Relaxed structures from a DFT study of CO2 adsorbed on amorphous SiO2 with 4.1 Si-CH3 per nm²

They can include metastable forms and reference structures, such as a clean host or a free molecule. Learned potentials proposed many of the starting structures, and made any amorphous part.

A slab (C7H24O56Si29), relaxed in r2SCAN+rVV10 with the first 34 atoms held:
116
Lattice="12.0481 0 0 -0.1842 12.0409 0 0 0 28" pbc="T T F"
H 6.495 8.504 5
H 1.397 2.37 5.221
H 5.891 4.253 5.189
H 11.44 11.547 5.236
O 0.269 11.591 5.618
O 0.771 2.226 5.933
O 8.161 3.645 6.092
H 10.633 4.226 6.212
Si 6.606 3.958 6.436
Si 6.571 8.685 6.449
Si 0.771 0.764 6.654
O 7.192 10.182 6.744
H 2.94 4.14 6.884
Si 9.444 3.98 7.027
O 5.941 2.668 7.147
O 7.549 7.546 7.092
O 5.076 8.57 7.086
O 2.237 0.405 7.21
O 6.488 5.182 7.481
O 9.145 0.083 7.704
O 11.695 0.874 7.784
O 9.067 5.368 7.81
O 3.884 10.753 7.875
O 9.703 2.679 7.951
Si 7.654 6.183 7.968
Si 7.948 10.878 8
Si 3.326 0.06 8.346
Si 10.2 1.178 8.301
Si 4.285 9.267 8.312
O 8.806 9.659 8.647
O 2.967 8.441 8.835
O 6.863 11.426 9.101
O 5.329 9.28 9.562
O 2.308 11.819 9.685
Si 2.999 4.308 8.334
O 2.998 5.902 8.477
O 4.469 1.164 8.659
Si 5.357 2.518 8.666
O 4.364 3.742 8.986
O 1.776 3.642 9.171
O 7.33 6.458 9.526
Si 2.854 7.03 9.594
O 6.516 2.626 9.81
O 10.336 1.083 9.901
Si 9.224 9.488 10.204
O 1.425 6.807 10.336
O 10.704 10.051 10.435
O 11.711 3.265 10.585
O 4.147 7.032 10.586
Si 1.279 3.342 10.684
O 9.045 7.977 10.716
Si 7.105 11.457 10.711
O 9.022 3.142 10.813
Si 10.44 2.328 10.936
Si 4.984 8.4 10.918
Si 7.575 2.411 11.022
Si 7.707 7.088 10.963
Si 2.026 0.321 11.129
O 7.923 0.843 11.06
O 8.204 10.358 11.093
O 1.987 1.96 11.209
O 0.339 11.865 11.356
O 6.426 7.96 11.514
O 1.655 4.591 11.692
Si 11.457 10.616 11.746
O 5.884 11.223 11.743
Si 1.169 6.158 11.807
O 3.971 9.255 11.848
O 8.071 5.987 12.064
O 0.341 9.368 12.184
O 2.797 11.675 12.25
O 10.731 1.767 12.41
O 11.718 6.209 12.435
O 7.065 2.733 12.531
O 1.951 7.204 12.797
Si 3.383 10.312 12.931
O 10.412 11.193 12.86
H 10.408 4.317 13.165
H 8.939 3.434 13.295
Si 1.162 8.556 13.32
O 4.135 3.278 13.353
Si 5.993 11.2 13.405
Si 10.31 0.65 13.507
Si 8.57 5.832 13.619
C 9.49 4.238 13.748
H 7.09 9.081 13.734
H 8.31 10.342 13.7
O 8.744 0.962 13.838
C 3.134 2.895 13.796
O 6.193 0.685 13.92
Si 7.342 1.815 13.886
O 2.267 9.586 13.861
O 4.564 10.666 13.946
Si 11.322 6.652 13.997
O 9.727 6.95 14.001
C 7.311 10.101 14.051
O 2.136 2.518 14.257
H 6.294 5.407 14.413
O 0.053 8.05 14.377
H 6.726 7.106 14.587
C 7.098 6.086 14.704
H 0.322 0.65 14.827
H 9.757 3.967 14.768
H -0.03 4.399 14.832
C 11.31 0.8 15.038
H 7.299 10.13 15.143
C -0.081 5.416 15.218
H 11.195 1.785 15.495
C 7.13 2.75 15.455
H 6.136 3.2 15.47
H 0.929 5.721 15.498
H 7.86 3.525 15.658
H 11.002 0.047 15.767
H 7.321 5.932 15.761
H 11.368 5.408 16.131
H 7.169 2.018 16.266

A slab (C7H24O56Si29), relaxed in r2SCAN+rVV10 with the first 34 atoms held:
116
Lattice="12.0481 0 0 -0.1842 12.0409 0 0 0 28" pbc="T T F"
H 6.495 8.504 5
H 1.397 2.37 5.221
H 5.891 4.253 5.189
H 11.44 11.547 5.236
O 0.269 11.591 5.618
O 0.771 2.226 5.933
O 8.161 3.645 6.092
H 10.633 4.226 6.212
Si 6.606 3.958 6.436
Si 6.571 8.685 6.449
Si 0.771 0.764 6.654
O 7.192 10.182 6.744
H 2.94 4.14 6.884
Si 9.444 3.98 7.027
O 5.941 2.668 7.147
O 7.549 7.546 7.092
O 5.076 8.57 7.086
O 2.237 0.405 7.21
O 6.488 5.182 7.481
O 9.145 0.083 7.704
O 11.695 0.874 7.784
O 9.067 5.368 7.81
O 3.884 10.753 7.875
O 9.703 2.679 7.951
Si 7.654 6.183 7.968
Si 7.948 10.878 8
Si 3.326 0.06 8.346
Si 10.2 1.178 8.301
Si 4.285 9.267 8.312
O 8.806 9.659 8.647
O 2.967 8.441 8.835
O 6.863 11.426 9.101
O 5.329 9.28 9.562
O 2.308 11.819 9.685
Si 2.998 4.308 8.333
O 2.993 5.902 8.477
O 4.471 1.162 8.661
Si 5.357 2.516 8.666
O 4.367 3.742 8.969
O 1.78 3.638 9.177
O 7.33 6.454 9.527
Si 2.851 7.03 9.593
O 6.509 2.617 9.822
O 10.328 1.082 9.901
Si 9.224 9.482 10.203
O 1.422 6.81 10.336
O 10.705 10.041 10.435
O 11.706 3.263 10.579
O 4.144 7.036 10.583
Si 1.275 3.339 10.688
O 9.04 7.972 10.718
Si 7.105 11.452 10.712
O 9.014 3.137 10.829
Si 10.437 2.327 10.935
Si 4.98 8.4 10.916
Si 7.567 2.403 11.034
Si 7.701 7.085 10.964
Si 2.029 0.321 11.131
O 7.921 0.836 11.07
O 8.207 10.356 11.093
O 1.984 1.96 11.218
O 0.339 11.863 11.348
O 6.422 7.958 11.515
O 1.637 4.591 11.696
Si 11.467 10.607 11.74
O 5.886 11.214 11.747
O 4.695 4.373 11.826
Si 1.16 6.159 11.803
O 3.968 9.252 11.848
O 8.058 5.985 12.072
O 0.358 9.364 12.174
O 2.795 11.666 12.25
O 10.74 1.764 12.405
O 11.707 6.221 12.427
O 7.058 2.707 12.556
C 4.393 3.914 12.847
O 1.949 7.195 12.801
Si 3.384 10.308 12.934
O 10.429 11.183 12.863
H 10.402 4.316 13.158
H 8.932 3.434 13.3
Si 1.166 8.553 13.319
Si 6.002 11.174 13.409
Si 10.337 0.642 13.504
Si 8.569 5.832 13.623
C 9.488 4.238 13.747
H 7.11 9.051 13.703
H 8.319 10.323 13.707
O 6.225 0.652 13.94
O 8.775 0.947 13.851
Si 7.367 1.786 13.91
O 4.091 3.464 13.875
O 2.27 9.58 13.866
O 4.569 10.653 13.948
Si 11.318 6.659 13.991
O 9.722 6.954 14.001
C 7.318 10.066 14.043
O 0.048 8.057 14.371
H 6.329 5.353 14.518
H 6.69 7.076 14.573
C 7.112 6.082 14.732
H 0.381 0.716 14.768
H 9.761 3.969 14.766
H -0.029 4.405 14.813
C 11.369 0.817 15.013
H 7.294 10.073 15.136
C -0.078 5.419 15.205
H 11.22 1.79 15.484
C 7.165 2.714 15.483
H 6.144 3.092 15.547
H 0.934 5.723 15.481
H 11.122 0.044 15.743
H 7.852 3.535 15.654
H 7.378 5.997 15.787
H 11.376 5.404 16.122
H 7.292 1.988 16.291

A slab (C7H24O56Si29), relaxed in r2SCAN+rVV10 with the first 34 atoms held:
116
Lattice="12.0481 0 0 -0.1842 12.0409 0 0 0 28" pbc="T T F"
H 6.495 8.504 5
H 1.397 2.37 5.221
H 5.891 4.253 5.189
H 11.44 11.547 5.236
O 0.269 11.591 5.618
O 0.771 2.226 5.933
O 8.161 3.645 6.092
H 10.633 4.226 6.212
Si 6.606 3.958 6.436
Si 6.571 8.685 6.449
Si 0.771 0.764 6.654
O 7.192 10.182 6.744
H 2.94 4.14 6.884
Si 9.444 3.98 7.027
O 5.941 2.668 7.147
O 7.549 7.546 7.092
O 5.076 8.57 7.086
O 2.237 0.405 7.21
O 6.488 5.182 7.481
O 9.145 0.083 7.704
O 11.695 0.874 7.784
O 9.067 5.368 7.81
O 3.884 10.753 7.875
O 9.703 2.679 7.951
Si 7.654 6.183 7.968
Si 7.948 10.878 8
Si 3.326 0.06 8.346
Si 10.2 1.178 8.301
Si 4.285 9.267 8.312
O 8.806 9.659 8.647
O 2.967 8.441 8.835
O 6.863 11.426 9.101
O 5.329 9.28 9.562
O 2.308 11.819 9.685
Si 2.994 4.305 8.335
O 2.986 5.899 8.479
O 4.469 1.165 8.658
Si 5.355 2.519 8.665
O 4.364 3.745 8.984
O 1.777 3.63 9.172
O 7.333 6.455 9.528
Si 2.849 7.031 9.594
O 6.512 2.624 9.812
O 10.331 1.085 9.902
Si 9.227 9.486 10.203
O 1.422 6.819 10.34
O 10.706 10.049 10.441
O 11.709 3.268 10.587
O 4.149 7.027 10.579
Si 1.28 3.339 10.69
O 9.046 7.975 10.715
Si 7.106 11.453 10.709
O 9.015 3.141 10.82
Si 10.438 2.332 10.935
Si 4.984 8.395 10.915
Si 7.568 2.408 11.024
Si 7.708 7.088 10.964
Si 2.028 0.321 11.132
O 7.916 0.84 11.068
O 8.208 10.358 11.092
O 1.979 1.956 11.214
O 0.34 11.862 11.359
O 6.426 7.959 11.513
O 1.654 4.597 11.683
O 5.885 11.208 11.739
Si 1.17 6.159 11.808
O 3.972 9.243 11.85
Si 11.458 10.615 11.752
O 8.068 5.991 12.072
O 0.337 9.367 12.198
O 2.8 11.659 12.241
O 10.726 1.772 12.409
O 11.719 6.207 12.442
O 7.046 2.726 12.534
O 1.952 7.205 12.8
Si 3.382 10.304 12.928
O 10.412 11.198 12.865
H 10.394 4.309 13.183
H 8.913 3.445 13.3
Si 1.163 8.553 13.328
Si 6.002 11.181 13.398
Si 10.311 0.655 13.508
Si 8.569 5.842 13.627
H 7.112 9.072 13.73
H 8.322 10.342 13.709
O 8.745 0.966 13.846
C 9.472 4.239 13.76
O 6.194 0.669 13.912
Si 7.337 1.806 13.887
O 2.271 9.583 13.868
O 4.571 10.649 13.943
Si 11.324 6.65 14.003
O 9.731 6.955 14.004
C 7.322 10.092 14.051
O 0.06 8.043 14.389
H 6.297 5.428 14.454
H 6.734 7.127 14.603
C 7.107 6.108 14.723
H 0.341 0.725 14.8
H 9.728 3.963 14.781
H -0.056 4.391 14.841
C 11.326 0.827 15.028
H 7.297 10.121 15.143
C 11.959 5.409 15.224
O 3.17 0.781 15.388
H 11.171 1.8 15.498
C 7.097 2.737 15.455
H 6.089 3.157 15.469
H 0.926 5.701 15.498
H 7.801 3.537 15.655
H 11.066 0.055 15.755
H 7.346 5.965 15.778
C 4.063 0.409 16.029
H 11.363 5.411 16.14
H 7.157 2.009 16.268
O 4.942 0.054 16.699

A slab (C7H24O56Si29), relaxed in r2SCAN+rVV10 with the first 34 atoms held:
116
Lattice="12.0481 0 0 -0.1842 12.0409 0 0 0 28" pbc="T T F"
H 6.495 8.504 5
H 1.397 2.37 5.221
H 5.891 4.253 5.189
H 11.44 11.547 5.236
O 0.269 11.591 5.618
O 0.771 2.226 5.933
O 8.161 3.645 6.092
H 10.633 4.226 6.212
Si 6.606 3.958 6.436
Si 6.571 8.685 6.449
Si 0.771 0.764 6.654
O 7.192 10.182 6.744
H 2.94 4.14 6.884
Si 9.444 3.98 7.027
O 5.941 2.668 7.147
O 7.549 7.546 7.092
O 5.076 8.57 7.086
O 2.237 0.405 7.21
O 6.488 5.182 7.481
O 9.145 0.083 7.704
O 11.695 0.874 7.784
O 9.067 5.368 7.81
O 3.884 10.753 7.875
O 9.703 2.679 7.951
Si 7.654 6.183 7.968
Si 7.948 10.878 8
Si 3.326 0.06 8.346
Si 10.2 1.178 8.301
Si 4.285 9.267 8.312
O 8.806 9.659 8.647
O 2.967 8.441 8.835
O 6.863 11.426 9.101
O 5.329 9.28 9.562
O 2.308 11.819 9.685
Si 2.995 4.305 8.335
O 2.986 5.9 8.479
O 4.469 1.165 8.658
Si 5.355 2.519 8.665
O 4.365 3.745 8.984
O 1.777 3.631 9.172
O 7.333 6.455 9.528
Si 2.849 7.031 9.594
O 6.513 2.624 9.812
O 10.331 1.085 9.902
Si 9.227 9.486 10.203
O 1.422 6.819 10.341
O 10.706 10.048 10.44
O 11.71 3.268 10.586
O 4.149 7.027 10.58
Si 1.281 3.34 10.69
O 9.046 7.975 10.715
Si 7.106 11.453 10.71
O 9.015 3.141 10.82
Si 10.438 2.332 10.934
Si 4.984 8.395 10.915
Si 7.569 2.408 11.024
Si 7.709 7.088 10.964
Si 2.029 0.321 11.132
O 7.917 0.84 11.068
O 8.208 10.357 11.093
O 1.979 1.956 11.214
O 0.34 11.862 11.359
O 6.427 7.959 11.512
O 1.654 4.597 11.683
O 5.885 11.209 11.74
Si 1.17 6.159 11.808
Si 11.459 10.615 11.752
O 3.973 9.243 11.851
O 8.069 5.991 12.072
O 0.338 9.367 12.198
O 2.8 11.659 12.241
O 10.727 1.772 12.409
O 11.719 6.208 12.442
O 7.049 2.725 12.535
O 1.952 7.205 12.8
Si 3.383 10.305 12.928
O 10.412 11.197 12.865
H 10.396 4.311 13.183
H 8.915 3.446 13.301
Si 1.164 8.554 13.328
Si 6.002 11.181 13.398
Si 10.314 0.655 13.508
Si 8.569 5.843 13.627
H 7.113 9.07 13.721
H 8.322 10.343 13.713
O 8.749 0.966 13.848
C 9.474 4.241 13.761
O 6.197 0.668 13.914
Si 7.34 1.806 13.889
O 2.272 9.584 13.868
O 4.57 10.652 13.944
Si 11.324 6.652 14.003
O 9.731 6.957 14.004
C 7.321 10.089 14.05
O 0.06 8.045 14.389
H 6.297 5.43 14.454
H 6.735 7.129 14.605
C 7.107 6.11 14.723
H 0.348 0.721 14.793
H 9.731 3.965 14.781
H -0.052 4.394 14.84
C 11.333 0.826 15.025
H 7.291 10.112 15.142
C 11.959 5.411 15.225
O 3.174 0.836 15.346
H 11.183 1.799 15.496
C 7.1 2.738 15.455
H 6.092 3.158 15.468
H 0.926 5.705 15.501
H 7.804 3.538 15.655
H 11.075 0.054 15.753
H 7.347 5.965 15.778
C 4.05 0.456 16.006
H 11.363 5.41 16.14
H 7.16 2.011 16.269
O 4.911 0.092 16.694

A slab (C7H24O56Si29), relaxed in r2SCAN+rVV10 with the first 34 atoms held:
116
Lattice="12.0481 0 0 -0.1842 12.0409 0 0 0 28" pbc="T T F"
H 6.495 8.504 5
H 1.397 2.37 5.221
H 5.891 4.253 5.189
H 11.44 11.547 5.236
O 0.269 11.591 5.618
O 0.771 2.226 5.933
O 8.161 3.645 6.092
H 10.633 4.226 6.212
Si 6.606 3.958 6.436
Si 6.571 8.685 6.449
Si 0.771 0.764 6.654
O 7.192 10.182 6.744
H 2.94 4.14 6.884
Si 9.444 3.98 7.027
O 5.941 2.668 7.147
O 7.549 7.546 7.092
O 5.076 8.57 7.086
O 2.237 0.405 7.21
O 6.488 5.182 7.481
O 9.145 0.083 7.704
O 11.695 0.874 7.784
O 9.067 5.368 7.81
O 3.884 10.753 7.875
O 9.703 2.679 7.951
Si 7.654 6.183 7.968
Si 7.948 10.878 8
Si 3.326 0.06 8.346
Si 10.2 1.178 8.301
Si 4.285 9.267 8.312
O 8.806 9.659 8.647
O 2.967 8.441 8.835
O 6.863 11.426 9.101
O 5.329 9.28 9.562
O 2.308 11.819 9.685
Si 2.989 4.305 8.334
O 2.98 5.899 8.477
O 4.469 1.166 8.661
Si 5.351 2.523 8.662
O 4.359 3.746 8.983
O 1.774 3.624 9.171
O 7.334 6.463 9.525
Si 2.853 7.03 9.594
O 6.516 2.649 9.795
O 10.324 1.078 9.902
Si 9.237 9.493 10.201
O 1.426 6.818 10.342
O 10.722 10.045 10.432
O 11.717 3.251 10.596
O 4.155 7.024 10.575
Si 1.287 3.331 10.691
O 9.048 7.985 10.717
Si 7.117 11.457 10.71
O 9.024 3.145 10.803
Si 10.437 2.326 10.935
Si 4.989 8.393 10.916
Si 7.566 2.439 11.012
Si 7.712 7.094 10.961
Si 2.03 0.315 11.135
O 7.874 0.862 11.074
O 8.239 10.387 11.088
O 1.99 1.95 11.219
O 0.341 11.863 11.369
O 6.431 7.961 11.516
O 1.662 4.591 11.68
O 5.904 11.161 11.743
Si 1.174 6.152 11.805
O 3.964 9.233 11.848
Si 11.453 10.617 11.754
O 8.085 5.981 12.05
O 0.328 9.37 12.213
O 2.8 11.648 12.246
O 10.705 1.764 12.413
O 11.721 6.193 12.435
O 7.053 2.8 12.512
O 1.946 7.199 12.803
Si 3.375 10.285 12.931
O 10.396 11.195 12.859
H 10.396 4.306 13.204
H 8.935 3.417 13.32
Si 1.156 8.545 13.333
Si 5.93 11.272 13.382
Si 10.254 0.646 13.498
Si 8.563 5.829 13.609
O 6.105 0.768 13.794
O 8.684 0.968 13.801
C 9.469 4.231 13.773
Si 7.299 1.854 13.857
O 2.268 9.569 13.875
O 7.209 10.387 13.939
O 4.569 10.641 13.942
Si 11.331 6.627 13.998
O 9.737 6.928 13.999
H 6.274 5.474 14.416
O 0.05 8.03 14.39
H 6.732 7.172 14.479
C 7.088 6.155 14.671
H 9.72 3.977 14.802
H -0.047 4.37 14.84
H 9.566 9.762 14.761
H 0.242 0.681 14.859
C 11.223 0.816 15.049
C -0.07 5.391 15.216
C 7.618 10.493 15.238
C 7.072 2.741 15.445
H 11.078 1.801 15.497
H 6.072 3.179 15.47
H 0.952 5.681 15.472
H 8.503 8.585 15.473
C 8.801 9.633 15.525
H 7.795 3.517 15.676
H 7.296 6.06 15.738
H 10.918 0.068 15.784
O 7.056 11.206 16.028
H 11.399 5.403 16.142
H 7.113 1.977 16.225
H 9.185 9.854 16.517

A slab (C7H24O56Si29), relaxed in r2SCAN+rVV10 with the first 34 atoms held:
116
Lattice="12.0481 0 0 -0.1842 12.0409 0 0 0 28" pbc="T T F"
H 6.495 8.504 5
H 1.397 2.37 5.221
H 5.891 4.253 5.189
H 11.44 11.547 5.236
O 0.269 11.591 5.618
O 0.771 2.226 5.933
O 8.161 3.645 6.092
H 10.633 4.226 6.212
Si 6.606 3.958 6.436
Si 6.571 8.685 6.449
Si 0.771 0.764 6.654
O 7.192 10.182 6.744
H 2.94 4.14 6.884
Si 9.444 3.98 7.027
O 5.941 2.668 7.147
O 7.549 7.546 7.092
O 5.076 8.57 7.086
O 2.237 0.405 7.21
O 6.488 5.182 7.481
O 9.145 0.083 7.704
O 11.695 0.874 7.784
O 9.067 5.368 7.81
O 3.884 10.753 7.875
O 9.703 2.679 7.951
Si 7.654 6.183 7.968
Si 7.948 10.878 8
Si 3.326 0.06 8.346
Si 10.2 1.178 8.301
Si 4.285 9.267 8.312
O 8.806 9.659 8.647
O 2.967 8.441 8.835
O 6.863 11.426 9.101
O 5.329 9.28 9.562
O 2.308 11.819 9.685
Si 2.997 4.306 8.336
O 2.992 5.9 8.485
O 4.469 1.165 8.658
Si 5.356 2.518 8.665
O 4.367 3.745 8.986
O 1.779 3.631 9.172
O 7.326 6.462 9.524
Si 2.849 7.033 9.599
O 6.518 2.628 9.806
O 10.335 1.09 9.902
Si 9.235 9.494 10.199
O 1.419 6.817 10.34
O 10.714 10.055 10.43
O 11.713 3.271 10.588
O 4.147 7.033 10.588
Si 1.284 3.339 10.69
O 9.054 7.979 10.709
Si 7.105 11.449 10.714
O 9.018 3.143 10.827
Si 10.442 2.334 10.938
Si 7.707 7.11 10.947
Si 4.979 8.407 10.922
Si 7.572 2.403 11.02
Si 2.034 0.32 11.135
O 7.921 0.837 11.058
O 8.215 10.358 11.089
O 1.984 1.957 11.215
O 0.343 11.866 11.36
O 6.426 7.963 11.513
O 1.661 4.598 11.684
Si 11.461 10.618 11.748
Si 1.163 6.156 11.807
O 3.962 9.253 11.848
O 5.896 11.199 11.753
O 8.064 5.994 12.046
O 0.332 9.363 12.191
O 2.8 11.664 12.25
O 10.733 1.781 12.415
O 11.713 6.19 12.446
O 7.037 2.725 12.522
H 5.709 5.127 12.639
O 1.943 7.202 12.8
Si 3.388 10.308 12.944
O 10.41 11.203 12.854
H 8.859 3.47 13.315
H 10.376 4.274 13.32
H 4.199 5.799 13.326
Si 1.161 8.558 13.326
Si 6.005 11.177 13.422
Si 10.304 0.655 13.504
C 5.188 5.411 13.553
Si 8.579 5.86 13.582
H 8.309 10.278 13.633
O 8.742 0.979 13.831
C 9.408 4.245 13.818
O 6.197 0.673 13.916
Si 7.329 1.812 13.887
O 2.26 9.59 13.866
Si 11.316 6.655 14.001
O 9.718 6.964 13.971
H 7.053 9.072 13.968
O 4.568 10.661 13.952
C 7.338 10.117 14.093
H 5.1 4.505 14.156
C 5.958 6.434 14.326
O 0.049 8.047 14.379
O 7.281 6.118 14.55
H 0.325 0.687 14.811
O 5.495 7.431 14.797
H 9.559 3.983 14.863
H 11.943 4.4 14.885
C 11.311 0.817 15.031
C 11.918 5.426 15.247
H 7.417 10.297 15.168
H 7.244 3.862 15.336
C 7.121 2.788 15.438
H 11.176 1.796 15.494
H 0.886 5.712 15.527
H 11.03 0.055 15.761
H 6.117 2.593 15.819
H 7.828 2.436 16.193
H 11.313 5.455 16.156
